Relaxed point defects in Hf3S6Ni (R3)

Each is one defect in a periodic cell, named by the atoms that it adds and removes. Nearby atoms may have rearranged, and its site needn't be the most stable one. Unless it was free, the lattice is the bulk crystal's, which may come from another functional.

One S vacancy (Hf21Ni7S41, net moment 1 μB), relaxed in r2SCAN:
69
Lattice="3.1396 9.0634 -5.8485 -6.2793 7.2507 5.8485 9.4189 1.8127 5.8485" pbc="T T T"
Ni 3.14 9.063 -3.899
S 3.137 5.428 -1.46
S -0.002 7.244 -1.452
S 6.286 7.252 -1.452
S 3.14 9.063 -1.494
S -0.008 10.884 -1.46
S 6.29 10.879 -1.46
S 3.135 12.694 -1.452
Hf 2.115 3.632 0.013
Hf -1.048 5.47 0.004
Hf 5.216 5.452 0.005
Hf 2.09 7.237 0.002
Hf 8.345 7.233 0.004
Hf -1.026 9.07 0.005
Hf 5.247 9.067 0.002
Hf 2.083 10.886 0.002
Hf 8.356 10.892 0.013
Hf -1.052 12.666 0.013
Hf 5.229 12.668 0.005
Hf 2.122 14.487 0.004
S 1.072 1.866 1.495
S 4.222 3.595 1.469
S 1.006 5.433 1.467
S 7.283 5.431 1.467
S -2.077 7.291 1.467
S 4.201 7.291 1.462
S 1.074 9.03 1.462
S 7.35 9.031 1.467
S -2.137 10.861 1.469
S 4.143 10.869 1.462
S 10.407 10.871 1.495
S 1.063 12.726 1.467
S 7.335 12.735 1.469
S -2.06 14.453 1.495
S 4.213 14.468 1.467
Ni 3.142 5.437 2.033
Ni -0.002 10.874 2.033
Ni 6.279 10.879 2.033
S 6.338 3.617 4.438
S 3.147 5.438 4.359
S 9.404 5.375 4.393
S -3.187 5.483 4.393
S -0.003 7.25 4.4
S 6.282 7.249 4.4
S -3.176 9.017 4.438
S 3.14 9.063 4.402
S -0.004 10.87 4.359
S 6.276 10.883 4.359
S 3.14 12.692 4.4
S 6.257 14.556 4.438
S 3.202 16.333 4.393
Hf 5.23 5.446 5.851
Hf 2.078 7.268 5.852
Hf 5.225 9.042 5.852
Hf -1.038 9.062 5.851
Hf 2.115 10.88 5.852
Hf 5.228 12.682 5.851
Hf 8.309 3.705 6.005
Hf -4.086 7.265 6.005
Hf 5.195 16.22 6.005
S 4.142 7.248 7.324
S 1.066 9.103 7.324
S 4.21 10.839 7.324
S 7.336 5.434 7.367
S -2.102 7.244 7.367
S 4.185 14.512 7.367
Ni 0.017 7.248 7.907
Ni 6.273 7.267 7.907
Ni 3.129 12.675 7.907
